Relaxed structures from a DFT study of interstitial N at the ⟨100⟩ edge dislocation in Mo (Im-3m)

They can include metastable forms and reference structures, such as a clean host or a free molecule. Learned potentials proposed many of the starting structures, and made any amorphous part.

The defect in the dipole's cell (Mo588N), relaxed in PBEsol with the first 386 atoms held:
589
Lattice="33.1361 0 0 0.0801 30.9729 2.2131 0 0 8.8525" pbc="T T T"
Mo 2.434 0.115 2.214
Mo 5.752 0.269 2.214
Mo 12.323 0.321 2.215
Mo 9.05 0.395 2.215
Mo 0.67 2.172 2.214
Mo 3.99 2.324 2.214
Mo 14.122 2.3 2.215
Mo 7.349 2.524 2.214
Mo 10.694 2.629 2.215
Mo 28.83 4.128 2.214
Mo 15.973 4.303 2.215
Mo 32.056 4.253 2.214
Mo 2.166 4.386 2.214
Mo 5.458 4.538 2.214
Mo 12.685 4.525 2.216
Mo 8.857 4.796 2.215
Mo 24.039 6.228 2.215
Mo 20.884 6.273 2.215
Mo 27.196 6.273 2.215
Mo 17.724 6.394 2.215
Mo 30.359 6.372 2.214
Mo 0.39 6.494 2.215
Mo 3.573 6.622 2.215
Mo 11.289 6.626 2.218
Mo 14.548 6.554 2.215
Mo 6.757 6.777 2.215
Mo 19.416 8.543 2.215
Mo 22.511 8.459 2.215
Mo 25.614 8.457 2.215
Mo 28.721 8.528 2.214
Mo 31.82 8.642 2.214
Mo 16.344 8.687 2.215
Mo 1.76 8.773 2.214
Mo 13.34 8.846 2.216
Mo 4.787 8.926 2.214
Mo 7.712 9.121 2.216
Mo 10.466 9.086 2.216
Mo 21.018 10.728 2.215
Mo 24.078 10.677 2.214
Mo 27.144 10.715 2.214
Mo 30.202 10.817 2.214
Mo 17.98 10.856 2.215
Mo 0.104 10.951 2.214
Mo 14.979 11.032 2.215
Mo 3.113 11.105 2.214
Mo 12.019 11.245 2.215
Mo 6.087 11.284 2.215
Mo 9.059 11.44 2.216
Mo 22.566 12.93 2.214
Mo 25.606 12.921 2.214
Mo 19.54 13.039 2.215
Mo 28.644 13.005 2.214
Mo 31.664 13.139 2.214
Mo 16.539 13.212 2.215
Mo 1.531 13.295 2.214
Mo 13.554 13.409 2.215
Mo 4.524 13.46 2.214
Mo 7.526 13.598 2.215
Mo 10.556 13.59 2.215
Mo 24.084 15.144 2.214
Mo 21.055 15.217 2.214
Mo 27.115 15.193 2.214
Mo 30.127 15.33 2.214
Mo 18.055 15.391 2.215
Mo 33.128 15.487 2.214
Mo 2.993 15.645 2.214
Mo 15.066 15.583 2.214
Mo 6.005 15.781 2.215
Mo 9.036 15.83 2.215
Mo 12.066 15.757 2.214
Mo 31.589 17.68 2.214
Mo 1.456 17.835 2.215
Mo 13.58 17.935 2.214
Mo 4.477 17.969 2.215
Mo 10.555 18.044 2.214
Mo 7.514 18.054 2.215
Mo 33.016 20.023 2.215
Mo 2.918 20.157 2.215
Mo 12.102 20.246 2.214
Mo 5.977 20.26 2.215
Mo 9.043 20.297 2.214
Mo 1.3 22.333 2.214
Mo 4.4 22.446 2.214
Mo 7.506 22.517 2.214
Mo 10.61 22.515 2.213
Mo 2.761 24.602 2.214
Mo 5.925 24.702 2.214
Mo 9.081 24.747 2.214
Mo 1.064 26.721 2.214
Mo 4.29 26.847 2.214
Mo 7.504 26.938 2.214
Mo 10.705 26.945 2.214
Mo 2.599 28.945 2.214
Mo 5.874 29.08 2.214
Mo 9.124 29.161 2.214
Mo 0.778 0.038 4.427
Mo 4.091 0.192 4.427
Mo 7.407 0.346 4.428
Mo 10.68 0.395 4.428
Mo 32.161 2.1 4.427
Mo 2.322 2.247 4.427
Mo 5.661 2.414 4.427
Mo 12.339 2.514 4.428
Mo 9 2.595 4.428
Mo 30.44 4.188 4.428
Mo 0.538 4.319 4.428
Mo 14.342 4.405 4.428
Mo 3.791 4.456 4.427
Mo 7.144 4.661 4.428
Mo 10.455 4.899 4.429
Mo 22.459 6.238 4.428
Mo 25.615 6.241 4.428
Mo 19.301 6.326 4.428
Mo 28.774 6.317 4.427
Mo 31.938 6.432 4.428
Mo 16.128 6.475 4.428
Mo 1.97 6.557 4.427
Mo 12.932 6.615 4.43
Mo 5.148 6.69 4.428
Mo 8.415 6.878 4.427
Mo 24.06 8.447 4.428
Mo 20.96 8.493 4.428
Mo 27.167 8.486 4.428
Mo 17.872 8.609 4.428
Mo 30.271 8.582 4.427
Mo 0.225 8.705 4.427
Mo 3.281 8.844 4.428
Mo 14.824 8.769 4.429
Mo 11.86 8.926 4.429
Mo 6.259 9.002 4.428
Mo 9.098 9.301 4.43
Mo 22.546 10.692 4.428
Mo 25.611 10.685 4.427
Mo 19.496 10.786 4.428
Mo 28.675 10.76 4.427
Mo 16.474 10.94 4.428
Mo 31.725 10.88 4.427
Mo 1.613 11.026 4.427
Mo 13.495 11.123 4.428
Mo 4.602 11.191 4.428
Mo 7.555 11.398 4.428
Mo 10.557 11.389 4.429
Mo 24.086 12.912 4.427
Mo 21.05 12.973 4.428
Mo 27.127 12.953 4.427
Mo 18.036 13.118 4.428
Mo 30.156 13.068 4.427
Mo 0.031 13.216 4.427
Mo 15.046 13.31 4.428
Mo 3.028 13.378 4.427
Mo 6.022 13.54 4.428
Mo 12.062 13.508 4.428
Mo 9.043 13.622 4.428
Mo 22.567 15.163 4.427
Mo 25.603 15.153 4.427
Mo 19.554 15.298 4.428
Mo 28.623 15.259 4.427
Mo 31.628 15.407 4.428
Mo 16.56 15.487 4.427
Mo 1.492 15.567 4.427
Mo 4.498 15.715 4.428
Mo 13.567 15.676 4.427
Mo 7.518 15.821 4.428
Mo 10.553 15.811 4.428
Mo 30.093 17.596 4.428
Mo 33.089 17.759 4.428
Mo 2.965 17.906 4.428
Mo 15.084 17.856 4.427
Mo 5.994 18.022 4.428
Mo 12.071 18.002 4.427
Mo 9.035 18.062 4.428
Mo 31.508 19.949 4.428
Mo 1.396 20.094 4.428
Mo 4.446 20.214 4.428
Mo 7.51 20.289 4.427
Mo 10.575 20.283 4.427
Mo 32.895 22.269 4.428
Mo 2.85 22.392 4.428
Mo 5.954 22.488 4.427
Mo 9.06 22.527 4.427
Mo 12.161 22.481 4.427
Mo 1.182 24.542 4.427
Mo 4.346 24.657 4.427
Mo 7.506 24.734 4.427
Mo 10.661 24.736 4.427
Mo 2.68 26.786 4.427
Mo 5.898 26.898 4.427
Mo 9.107 26.956 4.427
Mo 0.96 28.874 4.427
Mo 4.24 29.016 4.427
Mo 7.503 29.132 4.427
Mo 10.745 29.151 4.428
Mo 32.342 30.936 4.427
Mo 2.434 0.115 6.641
Mo 5.753 0.269 6.64
Mo 12.323 0.321 6.641
Mo 9.05 0.395 6.641
Mo 0.67 2.172 6.641
Mo 3.99 2.324 6.64
Mo 14.122 2.3 6.641
Mo 7.349 2.524 6.641
Mo 10.694 2.629 6.641
Mo 28.83 4.128 6.641
Mo 15.973 4.303 6.641
Mo 32.056 4.253 6.641
Mo 2.166 4.386 6.641
Mo 5.458 4.538 6.64
Mo 12.685 4.525 6.642
Mo 8.857 4.797 6.641
Mo 24.039 6.228 6.641
Mo 20.884 6.273 6.641
Mo 27.196 6.273 6.641
Mo 17.724 6.394 6.641
Mo 30.359 6.372 6.64
Mo 0.39 6.494 6.641
Mo 3.573 6.622 6.641
Mo 11.289 6.626 6.643
Mo 14.548 6.554 6.642
Mo 6.757 6.777 6.641
Mo 19.416 8.543 6.641
Mo 22.511 8.459 6.641
Mo 25.614 8.457 6.641
Mo 28.721 8.528 6.641
Mo 31.82 8.642 6.64
Mo 16.344 8.687 6.642
Mo 1.76 8.773 6.64
Mo 13.34 8.846 6.643
Mo 4.787 8.926 6.641
Mo 7.712 9.121 6.642
Mo 10.466 9.086 6.643
Mo 21.018 10.728 6.641
Mo 24.078 10.677 6.641
Mo 27.144 10.715 6.64
Mo 30.202 10.817 6.64
Mo 17.98 10.856 6.641
Mo 0.104 10.951 6.64
Mo 14.979 11.032 6.641
Mo 3.113 11.105 6.64
Mo 12.019 11.245 6.641
Mo 6.087 11.284 6.641
Mo 9.059 11.44 6.642
Mo 22.566 12.93 6.641
Mo 25.606 12.921 6.64
Mo 19.54 13.039 6.641
Mo 28.644 13.005 6.64
Mo 31.664 13.139 6.64
Mo 16.539 13.212 6.641
Mo 1.531 13.295 6.64
Mo 13.554 13.409 6.641
Mo 4.524 13.46 6.64
Mo 7.526 13.598 6.641
Mo 10.556 13.59 6.641
Mo 24.084 15.144 6.64
Mo 21.055 15.217 6.64
Mo 27.115 15.193 6.64
Mo 30.127 15.33 6.64
Mo 18.055 15.391 6.641
Mo 33.128 15.487 6.64
Mo 2.993 15.645 6.641
Mo 15.066 15.583 6.64
Mo 6.005 15.781 6.641
Mo 9.036 15.83 6.641
Mo 12.066 15.757 6.641
Mo 31.589 17.68 6.641
Mo 1.456 17.835 6.641
Mo 13.58 17.935 6.64
Mo 4.477 17.969 6.641
Mo 10.555 18.044 6.64
Mo 7.514 18.054 6.641
Mo 33.016 20.023 6.641
Mo 2.918 20.157 6.641
Mo 12.102 20.246 6.64
Mo 5.977 20.26 6.641
Mo 9.043 20.297 6.64
Mo 1.3 22.333 6.641
Mo 4.4 22.446 6.641
Mo 7.506 22.517 6.64
Mo 10.61 22.515 6.64
Mo 2.761 24.602 6.641
Mo 5.925 24.702 6.64
Mo 9.081 24.747 6.64
Mo 1.064 26.721 6.64
Mo 4.29 26.847 6.64
Mo 7.504 26.938 6.64
Mo 10.705 26.945 6.64
Mo 2.599 28.945 6.64
Mo 5.874 29.08 6.64
Mo 9.124 29.161 6.64
Mo 0.778 0.038 8.854
Mo 4.091 0.192 8.854
Mo 7.407 0.346 8.854
Mo 10.68 0.395 8.855
Mo 32.161 2.1 8.854
Mo 2.322 2.247 8.854
Mo 5.661 2.414 8.854
Mo 12.339 2.514 8.855
Mo 9 2.595 8.855
Mo 30.44 4.188 8.854
Mo 0.538 4.319 8.854
Mo 14.341 4.405 8.855
Mo 3.791 4.456 8.854
Mo 7.144 4.661 8.855
Mo 10.456 4.897 8.856
Mo 22.459 6.238 8.855
Mo 25.615 6.241 8.855
Mo 19.301 6.326 8.855
Mo 28.774 6.317 8.854
Mo 31.938 6.432 8.855
Mo 16.128 6.475 8.855
Mo 1.97 6.557 8.854
Mo 12.932 6.615 8.857
Mo 5.148 6.69 8.855
Mo 8.415 6.878 8.854
Mo 24.06 8.447 8.855
Mo 20.96 8.493 8.855
Mo 27.167 8.486 8.854
Mo 17.872 8.609 8.855
Mo 30.271 8.582 8.854
Mo 0.225 8.705 8.854
Mo 3.281 8.844 8.854
Mo 14.824 8.769 8.856
Mo 11.86 8.926 8.856
Mo 6.259 9.002 8.855
Mo 9.098 9.301 8.856
Mo 22.546 10.692 8.854
Mo 25.611 10.685 8.854
Mo 19.496 10.786 8.855
Mo 28.675 10.76 8.854
Mo 16.474 10.94 8.855
Mo 31.725 10.88 8.854
Mo 1.613 11.026 8.854
Mo 13.495 11.123 8.855
Mo 4.602 11.192 8.854
Mo 7.555 11.398 8.854
Mo 10.557 11.389 8.855
Mo 24.086 12.912 8.854
Mo 21.05 12.973 8.854
Mo 27.127 12.953 8.854
Mo 18.036 13.118 8.855
Mo 30.156 13.068 8.854
Mo 0.031 13.216 8.854
Mo 15.046 13.31 8.855
Mo 3.028 13.378 8.854
Mo 6.022 13.54 8.855
Mo 12.062 13.508 8.855
Mo 9.043 13.622 8.855
Mo 22.567 15.163 8.854
Mo 25.603 15.153 8.854
Mo 19.554 15.298 8.854
Mo 28.623 15.259 8.854
Mo 31.628 15.407 8.854
Mo 16.56 15.487 8.854
Mo 1.492 15.567 8.854
Mo 4.498 15.715 8.855
Mo 13.567 15.676 8.854
Mo 7.518 15.821 8.855
Mo 10.553 15.811 8.854
Mo 30.093 17.596 8.855
Mo 33.089 17.759 8.855
Mo 2.965 17.906 8.854
Mo 15.084 17.856 8.854
Mo 5.994 18.022 8.855
Mo 12.071 18.002 8.854
Mo 9.035 18.062 8.854
Mo 31.508 19.949 8.854
Mo 1.396 20.094 8.855
Mo 4.446 20.214 8.854
Mo 7.51 20.289 8.854
Mo 10.575 20.283 8.854
Mo 32.895 22.269 8.854
Mo 2.85 22.392 8.854
Mo 5.954 22.488 8.854
Mo 9.06 22.527 8.854
Mo 12.161 22.481 8.854
Mo 1.182 24.542 8.854
Mo 4.346 24.657 8.854
Mo 7.506 24.734 8.854
Mo 10.661 24.736 8.853
Mo 2.68 26.786 8.854
Mo 5.898 26.898 8.854
Mo 9.107 26.956 8.854
Mo 0.96 28.874 8.854
Mo 4.24 29.016 8.854
Mo 7.503 29.132 8.854
Mo 10.745 29.151 8.854
Mo 32.342 30.936 8.854
Mo 15.671 0.067 2.216
Mo 23.997 1.811 2.214
Mo 20.757 1.877 2.214
Mo 27.246 1.893 2.216
Mo 30.521 2.03 2.215
Mo 17.469 2.068 2.216
Mo 22.418 4.03 2.215
Mo 25.617 4.035 2.215
Mo 19.206 4.137 2.215
Mo 22.566 17.384 2.214
Mo 25.593 17.379 2.214
Mo 28.595 17.514 2.215
Mo 19.566 17.562 2.214
Mo 16.581 17.761 2.214
Mo 24.064 19.539 2.213
Mo 21.099 19.719 2.214
Mo 27.035 19.694 2.214
Mo 18.135 19.934 2.214
Mo 30.008 19.867 2.215
Mo 15.136 20.116 2.214
Mo 22.658 21.875 2.213
Mo 25.412 21.86 2.213
Mo 28.344 22.042 2.214
Mo 19.767 22.106 2.212
Mo 31.365 22.199 2.215
Mo 16.762 22.279 2.213
Mo 13.698 22.429 2.214
Mo 21.689 24.237 2.213
Mo 26.413 24.185 2.214
Mo 29.567 24.346 2.214
Mo 18.53 24.401 2.213
Mo 32.734 24.479 2.214
Mo 15.381 24.579 2.213
Mo 12.231 24.701 2.214
Mo 24.484 26.138 2.215
N 22.419 26.201 2.214
Mo 27.717 26.432 2.214
Mo 20.303 26.467 2.212
Mo 30.967 26.588 2.214
Mo 17.115 26.67 2.214
Mo 13.905 26.842 2.214
Mo 22.408 28.341 2.214
Mo 25.795 28.444 2.214
Mo 18.957 28.703 2.213
Mo 29.146 28.654 2.215
Mo 32.454 28.803 2.214
Mo 15.639 28.915 2.214
Mo 12.362 29.102 2.214
Mo 24.078 30.575 2.214
Mo 20.795 30.67 2.214
Mo 27.378 30.708 2.215
Mo 17.427 30.924 2.214
Mo 30.69 30.861 2.214
Mo 22.508 26.176 4.345
Mo 13.981 0.198 4.428
Mo 22.378 1.821 4.427
Mo 25.616 1.839 4.428
Mo 19.116 1.968 4.427
Mo 28.88 1.96 4.428
Mo 15.8 2.177 4.428
Mo 24.015 4.017 4.428
Mo 20.813 4.07 4.428
Mo 27.222 4.077 4.428
Mo 17.583 4.218 4.428
Mo 24.078 17.354 4.428
Mo 27.097 17.435 4.427
Mo 21.06 17.466 4.426
Mo 18.074 17.66 4.428
Mo 22.569 19.587 4.426
Mo 25.564 19.585 4.428
Mo 19.623 19.843 4.429
Mo 28.52 19.778 4.428
Mo 16.643 20.03 4.427
Mo 13.622 20.187 4.428
Mo 24.028 21.703 4.43
Mo 21.254 22.025 4.421
Mo 26.87 21.967 4.427
Mo 29.844 22.125 4.427
Mo 18.287 22.194 4.429
Mo 15.242 22.362 4.427
Mo 20.159 24.341 4.431
Mo 27.992 24.277 4.43
Mo 31.158 24.415 4.429
Mo 16.979 24.494 4.43
Mo 13.813 24.647 4.428
Mo 29.345 26.518 4.43
Mo 18.755 26.571 4.429
Mo 32.588 26.655 4.427
Mo 15.528 26.76 4.429
Mo 12.307 26.906 4.428
Mo 24.13 28.366 4.437
Mo 20.717 28.497 4.431
Mo 27.474 28.561 4.43
Mo 30.806 28.73 4.428
Mo 17.307 28.806 4.429
Mo 13.999 29.016 4.428
Mo 22.438 30.576 4.421
Mo 25.718 30.624 4.429
Mo 19.129 30.794 4.43
Mo 29.03 30.783 4.429
Mo 24.743 24.13 4.469
Mo 26.038 26.317 4.454
Mo 15.671 0.067 6.639
Mo 23.998 1.811 6.641
Mo 20.757 1.877 6.641
Mo 27.246 1.893 6.639
Mo 30.522 2.03 6.64
Mo 17.469 2.068 6.639
Mo 22.418 4.03 6.641
Mo 25.617 4.035 6.641
Mo 19.207 4.137 6.64
Mo 22.567 17.385 6.64
Mo 25.594 17.378 6.64
Mo 28.596 17.512 6.641
Mo 19.567 17.561 6.64
Mo 16.581 17.761 6.64
Mo 24.065 19.542 6.64
Mo 21.1 19.72 6.64
Mo 27.035 19.688 6.64
Mo 18.139 19.938 6.64
Mo 30.009 19.866 6.641
Mo 15.137 20.115 6.64
Mo 22.653 21.872 6.639
Mo 25.415 21.855 6.64
Mo 28.341 22.044 6.641
Mo 19.779 22.128 6.639
Mo 31.363 22.198 6.641
Mo 16.771 22.284 6.64
Mo 13.702 22.429 6.64
Mo 26.374 24.195 6.64
Mo 21.817 24.304 6.638
Mo 29.562 24.347 6.64
Mo 18.565 24.425 6.639
Mo 32.735 24.479 6.641
Mo 15.388 24.579 6.64
Mo 12.232 24.701 6.64
Mo 24.096 26.151 6.64
Mo 20.476 26.44 6.639
Mo 27.701 26.435 6.64
Mo 30.967 26.588 6.641
Mo 17.14 26.672 6.64
Mo 13.909 26.842 6.64
Mo 22.416 28.355 6.64
Mo 25.757 28.428 6.641
Mo 18.994 28.674 6.64
Mo 29.141 28.653 6.641
Mo 32.453 28.804 6.64
Mo 15.645 28.913 6.64
Mo 12.364 29.102 6.641
Mo 24.071 30.572 6.64
Mo 20.799 30.662 6.64
Mo 27.364 30.7 6.641
Mo 17.442 30.915 6.64
Mo 30.687 30.862 6.641
Mo 24.028 21.703 8.848
Mo 18.287 22.194 8.849
Mo 24.746 24.129 8.813
Mo 20.159 24.342 8.845
Mo 16.979 24.494 8.85
Mo 26.038 26.317 8.827
Mo 18.755 26.571 8.85
Mo 24.13 28.366 8.844
Mo 20.716 28.497 8.848
Mo 19.129 30.794 8.85
Mo 13.979 0.198 8.854
Mo 22.379 1.825 8.853
Mo 25.62 1.84 8.854
Mo 19.112 1.968 8.853
Mo 28.88 1.957 8.854
Mo 15.798 2.177 8.854
Mo 24.016 4.017 8.854
Mo 20.813 4.07 8.854
Mo 27.222 4.075 8.854
Mo 17.584 4.217 8.854
Mo 24.078 17.354 8.853
Mo 27.097 17.435 8.854
Mo 21.06 17.466 8.853
Mo 18.074 17.66 8.853
Mo 22.569 19.587 8.854
Mo 25.564 19.585 8.854
Mo 19.624 19.843 8.851
Mo 28.52 19.778 8.853
Mo 16.644 20.029 8.853
Mo 13.622 20.187 8.853
Mo 21.254 22.026 8.857
Mo 26.87 21.967 8.854
Mo 29.845 22.126 8.854
Mo 15.242 22.362 8.853
Mo 27.992 24.277 8.851
Mo 31.158 24.415 8.853
Mo 13.813 24.647 8.852
Mo 22.51 26.176 8.935
Mo 29.345 26.518 8.852
Mo 32.588 26.655 8.853
Mo 15.528 26.76 8.852
Mo 12.306 26.906 8.853
Mo 27.475 28.561 8.853
Mo 30.806 28.73 8.854
Mo 17.307 28.806 8.852
Mo 13.999 29.016 8.853
Mo 22.438 30.576 8.859
Mo 25.718 30.624 8.852
Mo 29.03 30.783 8.852
